Relaxed structures: R-3c Ga2O3(0001) on F-43m InP(111)B

3 cells of Ga2O3(0001) on 4 of InP(111)B, with [1-100] along [10-1]; the film is strained by −3.6% and −3.6% in the plane and +2.9% along its normal. The learned potential PET-MAD placed the film on the substrate, for up to three pairs of terminations. DFT then relaxed up to 6 Å on each side of the interface, with the rest of the substrate held and the rest of the film rigid, and the same atoms of each slab alone.

The interface (48 Ga, 28 In, 72 O and 28 P atoms), relaxed in r2SCAN+rVV10:
176
Lattice="8.3241 0 0 -4.162 7.2089 0 0 0 56" pbc="T T F"
P -2.079 6.01 6.9
In -2.077 3.839 8.468
In -3.952 7.098 8.475
In -0.203 7.091 8.475
P 6.247 1.202 9.058
In 2.088 3.614 9.359
P 2.087 1.191 9.649
P -0.014 4.817 9.649
P 4.189 4.822 9.65
In 6.242 1.203 11.838
In 2.081 1.203 12.174
In 0.002 4.806 12.174
In 4.161 4.806 12.175
P 0 2.403 12.934
P 4.162 2.403 12.934
P -2.081 6.007 12.934
P 2.081 6.007 12.934
In 0 2.403 15.483
In 4.162 2.403 15.483
In -2.081 6.007 15.483
In 2.081 6.007 15.483
P 0 0 16.333
P 4.162 0 16.333
P -2.081 3.604 16.333
P 2.081 3.604 16.333
In 0 0 18.881
In 4.162 0 18.881
In -2.081 3.604 18.881
In 2.081 3.604 18.881
P 2.081 1.202 19.731
P 6.243 1.202 19.731
P 0 4.806 19.731
P 4.162 4.806 19.731
In 2.081 1.202 22.28
In 6.243 1.202 22.28
In 0 4.806 22.28
In 4.162 4.806 22.28
P 0 2.403 23.129
P 4.162 2.403 23.129
P -2.081 6.007 23.129
P 2.081 6.007 23.129
In 0.068 2.42 25.675
In 4.152 2.409 25.696
In -2.118 5.95 25.677
In 2.036 6.084 25.678
P -0.001 0.014 26.424
P -2.022 3.546 26.561
P 2.098 3.707 26.561
P -0.095 7.193 26.573
In 0 0.017 28.944
In 3.918 0.417 29.111
In 6.016 3.224 29.098
In 2.536 3.623 29.095
P 6.195 0.891 30.008
P 1.808 1.433 30.023
P 4.465 4.945 30.008
Ga 5.614 0.099 32.365
Ga 1.402 2.368 32.374
Ga 5.47 4.873 32.363
O -0.116 1.529 32.743
O -1.293 4.049 32.655
O 1.339 4.131 32.657
O -0.045 6.371 32.656
O 2.935 6.409 32.742
O -2.816 6.608 32.737
O 2.939 1.641 32.857
O 5.472 1.79 32.858
O 4.076 3.91 32.866
Ga 2.808 0.019 33.728
Ga -1.385 2.485 33.729
Ga 2.738 4.833 33.731
Ga 0 4.85 33.929
Ga 0.002 0.043 34.044
Ga 4.165 2.446 34.132
O -0.095 3.226 35.014
O 1.455 5.578 35.015
O -1.357 5.744 35.012
O 1.478 0.768 35.075
O 4.061 0.783 35.108
O 6.962 0.959 35.078
O 5.656 3.189 35.11
O 2.774 3.366 35.109
O 4.053 5.614 35.079
Ga 5.567 0.022 35.952
Ga 1.361 2.443 35.952
Ga -2.762 4.875 35.951
Ga 2.787 0.058 36.491
Ga -1.403 2.449 36.493
Ga 2.784 4.833 36.493
O 5.553 1.503 37.38
O 0.108 1.721 37.363
O 2.651 1.714 37.379
O 1.384 3.914 37.365
O -1.499 4.12 37.365
O 4.287 4.122 37.379
O -2.761 6.322 37.363
O 0.121 6.514 37.364
O 2.658 6.505 37.364
Ga 0.002 0.044 38.245
Ga 4.164 2.447 38.245
Ga 0.002 4.849 38.245
Ga 5.552 0.043 38.778
Ga 1.389 2.446 38.778
Ga -2.773 4.849 38.778
O 1.27 0.778 39.662
O 7.056 0.776 39.662
O 4.164 0.98 39.662
O 2.894 3.179 39.662
O 5.433 3.18 39.662
O 0.002 3.383 39.662
O -1.268 5.582 39.662
O 1.27 5.583 39.662
O 4.164 5.786 39.662
Ga 2.776 0.044 40.545
Ga -1.387 2.447 40.545
Ga 2.776 4.85 40.545
Ga 0.001 0.044 41.08
Ga 4.163 2.447 41.08
Ga 0.001 4.85 41.08
O 2.775 1.511 41.961
O -0.116 1.714 41.963
O 5.668 1.713 41.962
O -1.387 3.914 41.961
O 1.506 4.116 41.962
O 4.046 4.117 41.963
O 2.775 6.317 41.961
O -2.656 6.519 41.962
O -0.116 6.52 41.963
Ga 5.551 0.044 42.847
Ga 1.389 2.447 42.847
Ga -2.773 4.849 42.847
Ga 2.777 0.043 43.379
Ga -1.385 2.446 43.379
Ga 2.777 4.849 43.379
O 4.281 0.776 44.263
O 6.82 0.778 44.264
O 1.39 0.98 44.263
O 0.119 3.179 44.263
O 2.658 3.18 44.264
O 5.552 3.383 44.263
O -1.504 5.583 44.264
O 4.281 5.582 44.263
O 1.39 5.786 44.263
Ga 0.001 0.044 45.147
Ga 4.163 2.447 45.147
Ga 0 4.85 45.147
Ga 5.55 0.044 45.675
Ga 1.388 2.447 45.675
Ga -2.774 4.85 45.675
O -0.011 1.535 46.567
O 2.877 1.69 46.567
O 5.462 1.711 46.569
O 4.151 3.938 46.567
O -1.285 4.093 46.567
O 1.3 4.114 46.569
O -0.011 6.341 46.567
O -2.862 6.516 46.569
O 2.877 6.496 46.567
Ga 2.776 0.043 47.601
Ga -1.386 2.446 47.601
Ga 2.776 4.849 47.601
Ga 0.001 0.042 47.916
Ga 4.164 2.445 47.916
Ga 0.001 4.848 47.916
O 1.448 0.71 48.885
O 4.018 0.858 48.886
O 7.025 0.963 48.886
O 5.61 3.113 48.885
O -0.144 3.261 48.886
O 2.863 3.365 48.886
O 1.448 5.516 48.885
O 4.018 5.664 48.886
O -1.299 5.768 48.886
Ga 5.552 0.043 49.108
Ga 1.39 2.446 49.108
Ga -2.772 4.849 49.108

The strained slab of R-3c Ga2O3(0001) alone (48 Ga and 72 O atoms), relaxed in r2SCAN+rVV10:
120
Lattice="8.3241 0 0 -4.162 7.2089 0 0 0 30.24" pbc="T T F"
Ga 5.553 0.048 6.86
Ga 1.392 2.451 6.86
Ga -2.771 4.854 6.86
O -0.084 1.532 7.052
O 2.926 1.633 7.052
O 5.495 1.786 7.052
O 4.078 3.935 7.052
O -1.236 4.036 7.052
O 1.333 4.189 7.052
O -0.085 6.338 7.052
O 2.926 6.439 7.052
O -2.829 6.592 7.052
Ga 2.779 0.048 8.025
Ga -1.383 2.451 8.025
Ga 2.779 4.854 8.025
Ga 0.004 0.048 8.338
Ga 4.166 2.451 8.338
Ga 0.004 4.854 8.338
O 1.479 0.787 9.366
O 4.068 0.805 9.367
O 6.951 0.957 9.366
O -0.095 3.208 9.367
O 5.642 3.19 9.366
O 2.789 3.36 9.366
O 1.48 5.592 9.366
O 4.067 5.611 9.367
O -1.373 5.762 9.366
Ga 5.553 0.048 10.271
Ga 1.391 2.451 10.271
Ga -2.771 4.854 10.271
Ga 2.778 0.049 10.786
Ga -1.384 2.451 10.786
Ga 2.778 4.854 10.786
O 5.558 1.517 11.672
O 0.117 1.722 11.672
O 2.66 1.713 11.672
O 1.396 3.92 11.672
O -1.501 4.116 11.672
O 4.279 4.125 11.672
O -2.766 6.323 11.672
O 0.117 6.528 11.672
O 2.661 6.519 11.672
Ga 0.004 0.049 12.551
Ga 4.166 2.452 12.551
Ga 0.004 4.855 12.551
Ga 5.554 0.049 13.084
Ga 1.392 2.452 13.084
Ga -2.77 4.855 13.084
O 1.273 0.783 13.968
O 7.058 0.782 13.967
O 4.167 0.985 13.968
O 2.896 3.185 13.967
O 5.435 3.186 13.968
O 0.005 3.388 13.968
O -1.266 5.588 13.967
O 1.273 5.589 13.968
O 4.167 5.791 13.968
Ga 2.778 0.049 14.85
Ga -1.384 2.452 14.85
Ga 2.778 4.855 14.85
Ga 0.003 0.049 15.386
Ga 4.165 2.452 15.386
Ga 0.003 4.855 15.386
O 2.778 1.516 16.267
O -0.114 1.719 16.269
O 5.67 1.718 16.268
O -1.384 3.919 16.267
O 1.508 4.122 16.268
O 4.048 4.122 16.269
O 2.778 6.322 16.267
O -2.654 6.524 16.268
O -0.114 6.525 16.269
Ga 5.553 0.049 17.152
Ga 1.391 2.452 17.152
Ga -2.771 4.855 17.152
Ga 2.779 0.049 17.685
Ga -1.383 2.452 17.685
Ga 2.779 4.855 17.685
O 4.283 0.782 18.569
O 6.822 0.783 18.569
O 1.392 0.985 18.569
O 0.121 3.185 18.569
O 2.66 3.186 18.569
O 5.554 3.388 18.569
O -1.502 5.589 18.569
O 4.283 5.588 18.569
O 1.392 5.791 18.569
Ga 0.003 0.049 19.453
Ga 4.165 2.452 19.453
Ga 0.003 4.855 19.453
Ga 5.552 0.049 19.981
Ga 1.39 2.452 19.981
Ga -2.772 4.855 19.981
O -0.009 1.54 20.873
O 2.879 1.695 20.873
O 5.464 1.716 20.875
O 4.154 3.943 20.873
O -1.283 4.098 20.873
O 1.302 4.119 20.875
O -0.009 6.346 20.873
O -2.86 6.522 20.875
O 2.879 6.501 20.873
Ga 2.779 0.048 21.907
Ga -1.383 2.451 21.907
Ga 2.778 4.854 21.907
Ga 0.004 0.047 22.222
Ga 4.166 2.45 22.222
Ga 0.004 4.853 22.222
O 1.451 0.715 23.191
O 4.02 0.863 23.192
O 7.027 0.968 23.192
O 5.613 3.118 23.191
O -0.142 3.266 23.192
O 2.865 3.371 23.192
O 1.451 5.521 23.191
O 4.02 5.669 23.192
O -1.297 5.774 23.192
Ga 5.554 0.048 23.414
Ga 1.392 2.451 23.414
Ga -2.77 4.854 23.414
